Relaxed point defects in InGaSnO5 (P2/m)

Each is one defect in a periodic cell, named by the atoms that it adds and removes. Nearby atoms may have rearranged, and its site needn't be the most stable one. Unless it was free, the lattice is the bulk crystal's, which may come from another functional.

One interstitial O atom (Ga12In12O61Sn12, charge -1, atomic moments summing to 0.9 μB), loosely relaxed in r2SCAN:
97
Lattice="0 -9.6495 0 -10.9106 0 0.0083 1.8767 0 -11.695" pbc="T T T"
Sn 1.822 -6.433 -11.655
Sn 1.845 -3.213 -11.667
Sn 1.846 -0.004 -11.666
O -7.11 -6.434 -11.375
O -7.101 -3.205 -11.374
O -7.101 -0.012 -11.372
In -5.914 -8.034 -10.802
In -5.915 -4.833 -10.804
In -5.867 -1.609 -10.792
O -2.389 -8.077 -10.662
O -2.39 -4.788 -10.661
O -2.343 -1.608 -10.734
O -9.236 -8.043 -10.297
O -9.236 -4.823 -10.297
O -9.236 -1.609 -10.295
O -4.721 -9.576 -9.996
O -4.723 -3.291 -10
O -4.686 -6.433 -9.934
Ga -2.803 -6.432 -9.908
Ga -2.836 -3.148 -9.793
Ga -2.834 -0.067 -9.795
O -6.753 -8.048 -8.662
O -6.753 -4.819 -8.663
O -6.725 -1.609 -8.664
Ga -8.6 -8.045 -8.555
Ga -8.601 -4.822 -8.555
Ga -8.593 -1.609 -8.561
O -3.693 -1.613 -8.493
O -1.794 -9.562 -8.226
O -1.954 -6.433 -8.246
O -1.791 -3.305 -8.227
In -5.479 -6.432 -7.84
In -5.438 -3.181 -7.824
In -5.438 -0.036 -7.824
O -9.141 -6.433 -7.743
O -9.148 -3.212 -7.749
O -9.149 -0.006 -7.749
O -4.186 -8.061 -7.46
O -4.184 -4.804 -7.464
Sn -2.286 -1.608 -6.964
Sn -2.231 -8.034 -6.925
Sn -2.23 -4.831 -6.925
O -4.511 -1.606 -6.54
O -0.224 -8.022 -6.356
O -0.224 -4.844 -6.355
O -0.249 -1.608 -6.366
O -6.637 -9.627 -6.047
O -6.576 -6.433 -6.036
O -6.637 -3.24 -6.047
Sn -9.964 -6.433 -5.792
Sn 0.916 -3.215 -5.822
Sn 0.916 -0.002 -5.822
O -2.434 -9.645 -5.652
O -2.474 -6.432 -5.651
O -2.435 -3.22 -5.653
O -8.818 -1.608 -5.252
O -8.812 -8.043 -5.24
O -8.813 -4.823 -5.238
Sn -6.784 -8.042 -4.763
Sn -6.784 -4.825 -4.763
Sn -6.778 -1.608 -4.789
O -4.83 -8.043 -4.274
O -4.83 -4.824 -4.276
O -4.894 -1.609 -4.074
O 0.094 -9.646 -3.872
O 0.093 -6.434 -3.865
In -3.552 -3.218 -3.865
O 0.094 -3.223 -3.872
In -3.552 0 -3.866
In -3.559 -6.433 -3.838
O -7.099 -9.644 -3.446
O -7.081 -6.433 -3.444
O -7.098 -3.222 -3.447
Ga -0.459 -8.041 -3.059
Ga -0.459 -4.827 -3.059
Ga -0.45 -1.609 -3.071
O -2.314 -8.038 -2.971
O -2.314 -4.829 -2.971
O -2.307 -1.609 -2.999
O -4.398 -9.634 -1.757
Ga -6.284 -6.434 -1.769
Ga -6.273 -3.214 -1.784
O -4.399 -3.233 -1.757
Ga -6.273 -0.003 -1.784
O -4.408 -6.433 -1.738
O 0.144 -8.033 -1.315
O 0.145 -4.836 -1.315
O 0.156 -1.609 -1.33
O -6.745 -8.042 -0.996
O -6.745 -4.825 -0.998
O -6.719 -1.608 -0.984
In -3.205 -1.609 -0.887
In -3.221 -8.052 -0.835
In -3.222 -4.814 -0.834
O -2.028 -6.433 -0.256
O -1.986 -3.213 -0.323
O -1.987 -0.004 -0.319

One interstitial Ga atom (Ga13In12O60Sn12, charge +3), loosely relaxed in r2SCAN:
97
Lattice="0 -9.6495 0 -10.9106 0 0.0083 1.8767 0 -11.695" pbc="T T T"
O -7.057 -9.611 -11.424
O -7.056 -6.46 -11.426
O -7.092 -3.21 -11.261
In -5.897 -4.856 -10.885
In -5.896 -1.564 -10.885
O -2.38 -8.035 -10.789
In -5.889 -8.036 -10.733
O -2.343 -4.817 -10.688
O -2.343 -1.605 -10.689
O 1.632 -4.823 -10.367
O 1.631 -1.598 -10.366
O -9.181 -8.035 -10.33
Ga -2.794 -9.621 -9.964
Ga -2.795 -6.45 -9.963
O -4.677 -3.211 -10.01
O -4.667 -6.39 -9.882
Ga -2.808 -3.211 -9.933
O -4.666 -0.032 -9.882
O -6.823 -4.919 -8.745
O -6.823 -1.503 -8.744
Ga -8.604 -8.036 -8.584
O -6.745 -8.035 -8.635
Ga -8.697 -4.848 -8.625
Ga -8.697 -1.575 -8.625
O -2.012 -9.639 -8.278
O -2.009 -6.438 -8.278
In -5.789 -3.21 -8.193
O -1.98 -3.211 -8.247
O -9.18 -9.636 -7.77
O -9.179 -6.436 -7.769
In -5.484 -6.411 -7.811
O -9.084 -3.212 -7.765
In -5.483 -0.013 -7.813
O -4.226 -8.036 -7.408
O -4.302 -4.621 -7.275
O -4.304 -1.804 -7.273
Sn -2.202 -4.852 -6.997
Sn -2.207 -1.572 -6.992
Sn -2.275 -8.04 -6.921
O -0.269 -8.036 -6.376
O -0.233 -4.806 -6.417
O -0.235 -1.618 -6.415
O -6.535 -6.389 -5.993
O -6.439 -3.215 -6.047
O -6.537 -0.034 -5.997
Sn 0.938 -9.634 -5.851
Sn 0.938 -6.44 -5.851
Sn 0.938 -3.211 -5.851
Ga -4.517 -3.221 -5.845
O -2.5 -6.39 -5.701
O -2.499 -0.034 -5.697
O -2.595 -3.214 -5.646
O -8.766 -8.037 -5.317
O -8.8 -4.806 -5.276
O -8.799 -1.618 -5.278
Sn -6.759 -8.038 -4.772
Sn -6.831 -4.852 -4.696
Sn -6.827 -1.572 -4.7
O -4.731 -4.622 -4.416
O -4.732 -1.803 -4.42
O -4.808 -8.038 -4.288
O 0.146 -9.636 -3.924
In -3.551 -6.413 -3.882
O 0.145 -6.437 -3.924
O 0.051 -3.213 -3.928
In -3.55 -0.013 -3.88
In -3.246 -3.208 -3.501
O -7.022 -9.638 -3.415
O -7.024 -6.437 -3.414
O -7.056 -3.211 -3.446
O -2.289 -8.035 -3.058
Ga -0.43 -8.037 -3.11
Ga -0.336 -4.849 -3.069
Ga -0.337 -1.575 -3.07
O -2.211 -4.919 -2.951
O -2.211 -1.503 -2.95
O -4.367 -6.391 -1.811
Ga -6.226 -3.211 -1.761
O -4.369 -0.033 -1.812
Ga -6.24 -9.621 -1.729
Ga -6.239 -6.451 -1.729
O -4.358 -3.21 -1.684
O 0.146 -8.036 -1.363
O -10.668 -4.824 -1.326
O -10.666 -1.599 -1.328
In -3.146 -8.037 -0.96
O -6.692 -4.817 -1.006
O -6.692 -1.605 -1.005
O -6.654 -8.036 -0.903
In -3.138 -4.857 -0.809
In -3.138 -1.564 -0.809
O -1.943 -3.211 -0.432
O -1.978 -9.611 -0.268
O -1.979 -6.46 -0.267
Sn -0.001 -9.629 -0.004
Sn -0.001 -6.444 -0.003
Sn -0.001 -3.209 -0.004

One interstitial Ga atom (Ga13In12O60Sn12, charge +1), loosely relaxed in r2SCAN:
97
Lattice="0 -9.6495 0 -10.9106 0 0.0083 1.8767 0 -11.695" pbc="T T T"
O -7.007 -6.432 -11.517
O -7.023 -3.212 -11.493
O -7.023 -0.004 -11.494
In -5.853 -8.032 -10.868
In -5.852 -4.832 -10.868
In -5.846 -1.608 -10.89
O -2.34 -1.608 -10.782
O -2.3 -8.031 -10.721
O -2.3 -4.835 -10.72
O -9.148 -8.023 -10.393
O -9.149 -4.842 -10.394
O -9.153 -1.607 -10.371
Ga -2.739 -9.648 -9.98
O -4.649 -6.432 -9.961
O -4.627 -3.188 -9.99
Ga -2.739 -3.217 -9.98
O -4.627 -0.027 -9.991
Ga -2.779 -6.433 -9.928
O -6.738 -8.018 -8.771
O -6.738 -4.848 -8.772
O -6.704 -1.608 -8.76
Ga -8.595 -8.033 -8.642
Ga -8.595 -4.832 -8.643
Ga -8.564 -1.608 -8.633
O -1.95 -6.433 -8.267
O -2.062 -3.168 -8.257
O -2.062 -0.047 -8.258
In -5.482 -9.594 -7.979
In -5.483 -3.271 -7.98
In -5.488 -6.432 -7.856
O -9.116 -9.648 -7.841
O -9.124 -6.432 -7.823
O -9.116 -3.217 -7.84
O -4.203 -8.035 -7.469
O -4.202 -4.83 -7.471
O -4.421 -1.607 -7.082
Sn -2.263 -8.034 -6.949
Sn -2.263 -4.831 -6.95
Sn -2.311 -1.607 -6.908
O -0.228 -8.043 -6.482
O -0.228 -4.821 -6.482
O -0.271 -1.608 -6.5
O -6.502 -9.636 -6.105
O -6.501 -3.23 -6.106
O -6.556 -6.432 -6.042
Sn -9.957 -6.432 -5.893
Sn 0.931 -3.197 -5.937
Sn 0.93 -0.018 -5.937
O -2.464 -9.637 -5.666
O -2.471 -6.432 -5.672
O -2.463 -3.227 -5.666
Ga -5.854 -1.609 -5.532
O -8.797 -8.064 -5.344
O -8.796 -4.802 -5.344
O -8.821 -1.607 -5.31
Sn -6.782 -8.066 -4.79
Sn -6.782 -4.798 -4.79
O -4.85 -8.073 -4.2
O -4.85 -4.792 -4.202
O -4.797 -1.607 -4.103
O 0.084 -9.637 -3.982
O 0.128 -6.432 -3.97
O 0.086 -3.226 -3.981
In -3.569 -6.432 -3.878
In -3.482 -9.623 -3.835
In -3.483 -3.241 -3.835
O -7.081 -6.432 -3.467
O -7.103 -9.595 -3.397
O -7.1 -3.266 -3.399
Ga -0.418 -8.029 -3.148
Ga -0.418 -4.835 -3.148
Sn -8.415 -1.608 -3.101
Ga -0.435 -1.607 -3.147
O -2.266 -8.018 -3.019
O -2.266 -4.845 -3.02
O -2.267 -1.607 -3.016
Ga -6.112 -9.596 -1.822
Ga -6.219 -6.432 -1.822
O -4.337 -6.432 -1.779
Ga -6.112 -3.268 -1.823
O -4.281 -3.212 -1.745
O -4.281 -0.004 -1.745
O 0.198 -8.056 -1.409
O 0.197 -4.809 -1.409
O 0.054 -1.608 -1.353
O -6.714 -1.607 -1.153
O -6.59 -8.032 -0.972
O -6.591 -4.831 -0.973
In -3.115 -8.021 -0.896
In -3.115 -4.844 -0.896
In -3.055 -1.608 -0.889
O -1.921 -6.433 -0.318
O -1.959 -9.621 -0.249
O -1.959 -3.244 -0.248
Sn -10.858 -6.433 -0.066
Sn -10.894 -9.639 -0.013
Sn -10.894 -3.225 -0.013

One interstitial Ga atom (Ga13In12O60Sn12, charge +2, atomic moments summing to 0.8 μB), loosely relaxed in r2SCAN:
97
Lattice="0 -9.6495 0 -10.9106 0 0.0083 1.8767 0 -11.695" pbc="T T T"
O -6.982 -9.645 -11.516
O -7.01 -6.432 -11.459
O -6.982 -3.22 -11.516
In -5.834 -8.024 -10.856
In -5.834 -4.841 -10.856
In -5.845 -1.608 -10.88
O -2.313 -1.607 -10.754
O -2.266 -8.038 -10.713
O -2.266 -4.826 -10.713
O -9.157 -8.048 -10.409
O -9.158 -4.816 -10.408
O -9.134 -1.607 -10.437
Ga -2.735 -9.644 -9.961
O -4.627 -6.432 -9.952
O -4.618 -3.182 -9.99
Ga -2.734 -3.22 -9.96
O -4.619 -0.033 -9.991
Ga -2.752 -6.432 -9.928
O -6.75 -8.018 -8.769
O -6.75 -4.848 -8.769
O -6.722 -1.608 -8.772
Ga -8.611 -8.039 -8.652
Ga -8.61 -4.826 -8.652
Ga -8.589 -1.608 -8.674
O -1.963 -6.432 -8.25
O -2.057 -3.168 -8.24
O -2.057 -0.047 -8.24
In -5.508 -9.592 -7.984
In -5.508 -3.273 -7.984
In -5.484 -6.433 -7.859
O -9.141 -6.432 -7.838
O -9.127 -3.201 -7.836
O -9.128 -0.015 -7.836
O -4.22 -8.047 -7.452
O -4.219 -4.819 -7.453
O -4.427 -1.607 -7.097
Sn -2.28 -8.037 -6.936
Sn -2.28 -4.827 -6.935
Sn -2.314 -1.607 -6.898
O -0.25 -8.038 -6.471
O -0.25 -4.826 -6.47
O -0.26 -1.607 -6.47
O -6.506 -9.647 -6.087
O -6.505 -3.22 -6.087
O -6.548 -6.432 -6.043
Sn 0.914 -9.645 -5.932
Sn 0.939 -6.432 -5.915
Sn 0.915 -3.219 -5.931
O -2.478 -9.643 -5.651
O -2.515 -6.432 -5.662
O -2.479 -3.22 -5.651
Ga -5.783 -1.609 -5.57
O -8.798 -8.06 -5.359
O -8.798 -4.805 -5.359
O -8.868 -1.607 -5.196
Sn -6.8 -8.061 -4.799
Sn -6.8 -4.804 -4.798
O -4.901 -8.088 -4.123
O -4.901 -4.777 -4.123
O -4.811 -1.607 -4.082
O 0.111 -9.646 -3.959
O 0.119 -6.432 -3.986
O 0.111 -3.218 -3.959
In -3.593 -6.432 -3.861
In -3.492 -9.619 -3.816
In -3.492 -3.245 -3.816
O -7.105 -6.432 -3.471
O -7.19 -9.577 -3.353
O -7.19 -3.284 -3.355
Ga -0.488 -1.607 -3.175
Ga -0.417 -8.022 -3.148
Ga -0.416 -4.842 -3.148
Sn -8.348 -1.607 -3.127
O -2.268 -8.017 -3.024
O -2.268 -4.847 -3.025
O -2.293 -1.607 -3.007
Ga -6.125 -9.572 -1.808
Ga -6.212 -6.432 -1.837
O -4.329 -6.432 -1.768
Ga -6.125 -3.292 -1.809
O -4.3 -3.206 -1.721
O -4.3 -0.008 -1.721
O -10.615 -1.609 -1.463
O -10.669 -8.035 -1.417
O -10.668 -4.831 -1.418
O -6.807 -1.607 -1.239
O -6.587 -8.016 -0.964
O -6.587 -4.848 -0.965
In -3.097 -8.024 -0.893
In -3.098 -4.84 -0.893
In -3.084 -1.607 -0.874
O -1.885 -9.647 -0.387
O -1.885 -3.218 -0.387
O -1.905 -6.432 -0.328
Sn -10.84 -9.632 -0.064
Sn -10.847 -6.432 -0.062
Sn -10.84 -3.233 -0.064

One interstitial Sn atom (Ga12In12O60Sn13, charge +4), loosely relaxed in r2SCAN:
97
Lattice="0 -9.6495 0 -10.9106 0 0.0083 1.8767 0 -11.695" pbc="T T T"
O -6.911 -6.434 -11.523
In -5.795 -8.047 -10.829
In -5.795 -4.82 -10.828
O -2.237 -8.038 -10.65
O -2.237 -4.83 -10.65
In -5.685 -1.609 -10.606
O -2.329 -1.61 -10.647
O -9.001 -1.609 -10.48
O -8.963 -8.053 -10.438
O -8.964 -4.813 -10.438
O -4.634 -9.604 -9.865
Ga -2.729 -9.629 -9.872
O -4.618 -6.434 -9.893
Ga -2.736 -6.434 -9.876
O -4.634 -3.263 -9.866
Ga -2.729 -3.24 -9.872
O -6.736 -8.069 -8.722
O -6.736 -4.8 -8.721
O -6.754 -1.609 -8.68
Ga -8.599 -8.034 -8.622
Ga -8.599 -4.834 -8.622
Ga -8.626 -1.609 -8.648
O -2.085 -9.647 -8.149
O -2.094 -6.434 -8.135
O -2.084 -3.222 -8.149
O -9.186 -3.215 -7.86
O -9.186 -0.003 -7.86
O -9.177 -6.434 -7.836
In -5.508 -6.434 -7.826
In -5.544 -9.626 -7.735
In -5.544 -3.242 -7.736
O -4.345 -8.041 -7.194
O -4.345 -4.827 -7.195
O -4.363 -1.609 -7.232
Sn -2.377 -1.609 -6.864
Sn -2.375 -8.037 -6.829
Sn -2.375 -4.831 -6.829
O -0.332 -8.04 -6.439
O -0.333 -4.828 -6.439
O -0.334 -1.609 -6.415
O -6.613 -9.619 -5.859
O -6.525 -6.435 -5.929
Sn 0.831 -6.433 -5.915
O -6.613 -3.249 -5.86
Sn 0.856 -3.218 -5.944
Sn 0.856 0 -5.945
O -2.559 -3.206 -5.564
O -2.559 -0.012 -5.564
O -2.638 -6.433 -5.523
O -8.883 -8.04 -5.358
O -8.882 -4.828 -5.359
O -8.872 -1.609 -5.342
Sn -6.953 -7.991 -4.703
Sn -6.951 -4.877 -4.704
Sn -6.882 -1.61 -4.73
O 0.073 -9.635 -3.993
O 0.046 -6.434 -3.973
O 0.073 -3.233 -3.993
O -5.054 -1.609 -3.869
In -3.592 -3.209 -3.777
In -3.591 -0.009 -3.777
O -5.198 -8.191 -3.702
In -3.692 -6.433 -3.724
O -5.196 -4.678 -3.705
O -7.298 -6.433 -3.358
Ga -0.557 -1.609 -3.351
Ga -0.491 -8.034 -3.167
Ga -0.491 -4.834 -3.167
O -7.496 -2.989 -3.145
O -7.496 -0.228 -3.147
O -2.344 -8.035 -2.997
O -2.344 -4.832 -2.997
O -2.328 -1.609 -2.985
Ga -6.021 -9.521 -1.907
Ga -6.022 -3.342 -1.905
Ga -6.241 -6.432 -1.776
Sn -8.467 -1.608 -1.806
O -4.34 -6.433 -1.658
O -10.495 -1.61 -1.657
O -4.23 -3.203 -1.626
O -4.23 -0.014 -1.626
O -10.657 -8.063 -1.449
O -10.656 -4.804 -1.449
O -6.608 -8.052 -0.97
O -6.608 -4.812 -0.969
O -6.578 -1.607 -1.009
In -3.066 -8.027 -0.825
In -3.066 -4.839 -0.825
In -3.092 -1.608 -0.785
O -1.834 -6.433 -0.299
O -1.834 -3.193 -0.341
O -1.835 -0.024 -0.338
Sn -10.808 -9.607 -0.058
Sn -10.761 -6.433 -0.125
Sn -10.808 -3.259 -0.058
O -8.756 -3.025 -0.128
O -8.756 -0.191 -0.13

One interstitial Sn atom (Ga12In12O60Sn13, charge +2), relaxed in r2SCAN:
97
Lattice="0 -9.6495 0 -10.9106 0 0.0083 1.8767 0 -11.695" pbc="T T T"
O -0.125 -3.086 -11.667
O -0.124 -0.136 -11.661
Sn 1.853 -6.435 -11.627
O -7.007 -9.637 -11.493
O -7.011 -3.234 -11.486
O -7.086 -6.434 -11.39
In -5.882 -8.025 -10.788
In -5.881 -4.843 -10.787
In -5.9 -1.611 -10.81
O -2.362 -8.047 -10.67
O -2.365 -4.822 -10.672
O -2.323 -1.608 -10.619
O -9.174 -8.078 -10.303
O -9.177 -4.793 -10.303
O -8.979 -1.61 -10.311
O -4.663 -6.435 -9.926
Ga -2.789 -6.434 -9.861
O -4.72 -3.207 -9.927
O -4.724 -0.012 -9.927
Ga -2.913 -9.588 -9.845
Ga -2.907 -3.277 -9.846
Sn -0.31 -1.594 -9.661
O -6.718 -8.049 -8.666
O -6.718 -4.822 -8.666
O -6.657 -1.611 -8.656
Ga -8.565 -8.04 -8.553
Ga -8.565 -4.832 -8.554
Ga -8.457 -1.613 -8.468
O -1.894 -3.182 -8.266
O -1.893 -0.036 -8.269
O -1.87 -6.434 -8.238
In -5.46 -9.64 -7.787
O -9.121 -6.436 -7.758
In -5.448 -6.435 -7.817
In -5.458 -3.23 -7.788
O -9.109 -3.213 -7.748
O -9.11 -0.01 -7.749
O -4.107 -8.052 -7.564
O -4.108 -4.819 -7.563
O -4.15 -1.609 -7.489
Sn -2.204 -8.025 -6.909
Sn -2.204 -4.843 -6.91
Sn -2.264 -1.609 -6.839
O -0.196 -8.049 -6.384
O -0.196 -4.82 -6.384
O -0.221 -1.609 -6.363
O -6.54 -6.436 -6.026
O -6.551 -3.216 -6.008
O -6.552 -0.004 -6.007
Sn -9.934 -6.435 -5.817
Sn -9.936 -3.22 -5.798
Sn -9.936 0 -5.798
O -2.441 -9.625 -5.645
O -2.448 -6.434 -5.633
O -2.44 -3.242 -5.644
O -8.77 -8.041 -5.25
O -8.768 -1.61 -5.262
O -8.771 -4.829 -5.249
Sn -6.748 -8.037 -4.739
Sn -6.748 -4.832 -4.74
Sn -6.741 -1.61 -4.728
O -4.791 -8.032 -4.279
O -4.791 -4.837 -4.28
O -4.777 -1.609 -4.268
O 0.129 -9.647 -3.879
O 0.115 -6.435 -3.892
O 0.129 -3.222 -3.879
In -3.545 -9.63 -3.848
In -3.53 -6.434 -3.805
In -3.545 -3.239 -3.848
O -7.037 -6.434 -3.416
O -7.035 -3.217 -3.412
O -7.035 -0.002 -3.412
Ga -0.434 -8.037 -3.096
Ga -0.434 -4.832 -3.096
Ga -0.419 -1.61 -3.105
O -2.278 -1.609 -2.979
O -2.284 -8.064 -2.925
O -2.284 -4.803 -2.925
Ga -6.256 -9.639 -1.732
O -4.351 -9.628 -1.723
Ga -6.22 -6.435 -1.744
O -4.342 -6.435 -1.715
Ga -6.256 -3.231 -1.733
O -4.352 -3.241 -1.724
O 0.07 -8.039 -1.316
O 0.07 -4.832 -1.315
O 0.107 -1.611 -1.331
In -3.209 -1.61 -0.992
O -6.663 -8.033 -0.938
O -6.666 -4.835 -0.939
O -6.602 -1.61 -0.919
In -3.141 -8.057 -0.812
In -3.14 -4.812 -0.811
O -2.004 -6.436 -0.166
Sn -10.849 -9.631 -0.014
Sn -10.853 -3.239 -0.012

One interstitial Sn atom (Ga12In12O60Sn13, charge +3, atomic moments summing to 0.8 μB), loosely relaxed in r2SCAN:
97
Lattice="0 -9.6495 0 -10.9106 0 0.0083 1.8767 0 -11.695" pbc="T T T"
Sn -9.025 -9.616 -11.681
Sn -9.025 -3.25 -11.681
O -6.98 -6.434 -11.463
In -5.838 -8.048 -10.82
In -5.838 -4.819 -10.82
O -2.306 -8.037 -10.678
O -2.306 -4.831 -10.678
O -2.393 -1.609 -10.693
In -5.775 -1.609 -10.612
O -9.045 -8.048 -10.373
O -9.045 -4.818 -10.372
O -9.072 -1.608 -10.387
O -4.664 -9.616 -9.903
Ga -2.756 -9.634 -9.89
O -4.654 -6.434 -9.905
Ga -2.773 -6.434 -9.884
O -4.664 -3.25 -9.903
Ga -2.757 -3.233 -9.89
O -6.742 -8.072 -8.717
O -6.741 -4.797 -8.716
O -6.761 -1.61 -8.668
Ga -8.598 -8.036 -8.576
Ga -8.598 -4.832 -8.576
Ga -8.628 -1.609 -8.58
O -2.021 -6.434 -8.187
O -2.024 -3.218 -8.197
O -2.024 0 -8.197
O -9.171 -9.648 -7.8
In -5.508 -9.626 -7.76
O -9.157 -6.434 -7.785
In -5.507 -6.434 -7.82
O -9.171 -3.219 -7.8
In -5.508 -3.241 -7.76
O -4.273 -8.034 -7.305
O -4.273 -4.833 -7.305
O -4.29 -1.609 -7.341
Sn -2.314 -8.035 -6.872
Sn -2.314 -4.832 -6.872
Sn -2.321 -1.609 -6.895
O -0.286 -8.041 -6.404
O -0.286 -4.827 -6.404
O -0.287 -1.609 -6.394
O -6.571 -6.435 -5.971
O -6.594 -9.623 -5.936
Sn 0.881 -6.434 -5.858
O -6.594 -3.245 -5.936
Sn 0.891 -3.219 -5.879
Sn 0.891 0.001 -5.879
O -2.554 -6.433 -5.579
O -2.515 -3.21 -5.608
O -2.515 -0.007 -5.609
O -8.852 -8.045 -5.294
O -8.852 -4.822 -5.294
O -8.831 -1.609 -5.3
Sn -6.809 -1.609 -4.764
Sn -6.881 -8.016 -4.702
Sn -6.881 -4.853 -4.702
O -4.946 -1.609 -4.035
O -5.021 -8.085 -3.923
O 0.074 -6.433 -3.92
O -5.021 -4.783 -3.924
O 0.086 -3.215 -3.926
O 0.085 -0.002 -3.927
In -3.582 -9.642 -3.824
In -3.631 -6.434 -3.784
In -3.582 -3.225 -3.824
O -7.22 -6.434 -3.37
O -7.28 -3.121 -3.282
Ga -0.575 -1.609 -3.255
O -7.28 -0.097 -3.282
Ga -0.471 -8.035 -3.121
Ga -0.471 -4.832 -3.121
O -2.321 -8.044 -2.983
O -2.321 -4.822 -2.983
O -2.362 -1.608 -2.983
Sn -8.617 -1.609 -1.874
Ga -6.082 -9.558 -1.824
Ga -6.227 -6.433 -1.778
Ga -6.082 -3.308 -1.822
O -4.347 -6.433 -1.683
O -4.283 -3.206 -1.675
O -4.283 -0.011 -1.675
O 0.147 -1.61 -1.466
O 0.201 -8.067 -1.387
O 0.201 -4.8 -1.387
O -6.634 -8.043 -0.959
O -6.635 -4.824 -0.959
O -6.683 -1.608 -1.031
In -3.108 -8.024 -0.84
In -3.108 -4.842 -0.84
In -3.126 -1.609 -0.815
O -1.894 -6.433 -0.265
O -1.937 -3.209 -0.248
O -1.937 -0.008 -0.248
Sn -10.829 -6.433 -0.06
O -8.837 -3.044 -0.076
O -8.837 -0.173 -0.077

One interstitial In atom (Ga12In13O60Sn12, charge +3), loosely relaxed in r2SCAN:
97
Lattice="0 -9.6495 0 -10.9106 0 0.0083 1.8767 0 -11.695" pbc="T T T"
Sn 1.8 -9.619 -11.638
Sn 1.769 -6.437 -11.585
Sn 1.8 -3.256 -11.638
O -0.238 -3.086 -11.623
O -0.238 -0.138 -11.623
O -7.163 -6.437 -11.383
O -7.163 -3.199 -11.35
O -7.163 -0.025 -11.349
In -5.952 -8.033 -10.82
In -5.952 -4.84 -10.819
In -5.926 -1.612 -10.844
O -2.422 -8.045 -10.695
O -2.422 -4.828 -10.696
O -2.408 -1.611 -10.657
O -9.263 -8.06 -10.243
O -9.263 -4.814 -10.243
O 1.557 -1.611 -10.099
O -4.708 -6.437 -9.985
O -4.769 -3.212 -9.996
O -4.77 -0.013 -9.996
Ga -2.823 -6.436 -9.873
Ga -2.958 -9.574 -9.839
Ga -2.958 -3.298 -9.841
In -0.487 -1.611 -9.736
O -6.716 -8.044 -8.665
O -6.717 -4.83 -8.665
O -6.69 -1.613 -8.671
Ga -8.567 -8.038 -8.519
Ga -8.568 -4.837 -8.52
O -1.673 -3.062 -8.426
Ga -8.469 -1.613 -8.378
O -1.672 -0.16 -8.426
O -1.789 -6.436 -8.296
In -5.388 -6.437 -7.885
In -5.448 -9.646 -7.849
O -3.967 -8.108 -7.799
O -3.969 -4.767 -7.795
In -5.448 -3.228 -7.849
O -9.108 -6.437 -7.713
O -9.142 -3.221 -7.718
O -4.063 -1.611 -7.681
O -9.141 -0.004 -7.718
Sn -2.132 -8.013 -6.962
Sn -2.132 -4.86 -6.961
Sn -2.215 -1.612 -6.902
O -0.192 -1.612 -6.366
O -0.176 -8.048 -6.347
O -0.176 -4.825 -6.347
O -6.476 -6.436 -6.098
O -6.529 -3.214 -6.076
O -6.528 -0.009 -6.076
O -2.441 -9.622 -5.75
Sn -9.908 -6.437 -5.776
Sn -9.924 -3.219 -5.756
Sn -9.923 -0.004 -5.756
O -2.475 -6.436 -5.706
O -2.44 -3.251 -5.75
O -8.74 -1.612 -5.258
O -8.745 -8.045 -5.233
O -8.746 -4.828 -5.234
Sn -6.709 -8.038 -4.801
Sn -6.709 -4.834 -4.802
Sn -6.698 -1.612 -4.784
O -4.741 -8.04 -4.409
O -4.74 -4.832 -4.41
O -4.716 -1.611 -4.4
In -3.521 -9.631 -3.899
O 0.123 -6.437 -3.853
In -3.52 -3.242 -3.899
In -3.531 -6.436 -3.842
O 0.132 -3.217 -3.837
O 0.133 -0.008 -3.837
O -6.998 -6.435 -3.487
O -6.993 -3.217 -3.483
O -6.993 -0.004 -3.482
Ga -0.44 -8.04 -3.059
Ga -0.441 -4.834 -3.06
O -2.287 -1.611 -2.99
Ga -0.419 -1.612 -3.042
O -2.3 -8.069 -2.946
O -2.3 -4.803 -2.947
Ga -6.294 -9.639 -1.775
O -4.396 -9.627 -1.78
Ga -6.285 -6.436 -1.771
O -4.405 -6.437 -1.763
Ga -6.293 -3.234 -1.776
O -4.396 -3.246 -1.78
O 0 -8.055 -1.264
O 0 -4.82 -1.265
O 0.012 -1.612 -1.23
O -6.771 -8.044 -0.994
O -6.771 -4.828 -0.994
O -6.698 -1.612 -0.987
In -3.281 -1.612 -1.017
In -3.212 -8.056 -0.836
In -3.212 -4.817 -0.836
O -2.077 -6.436 -0.189
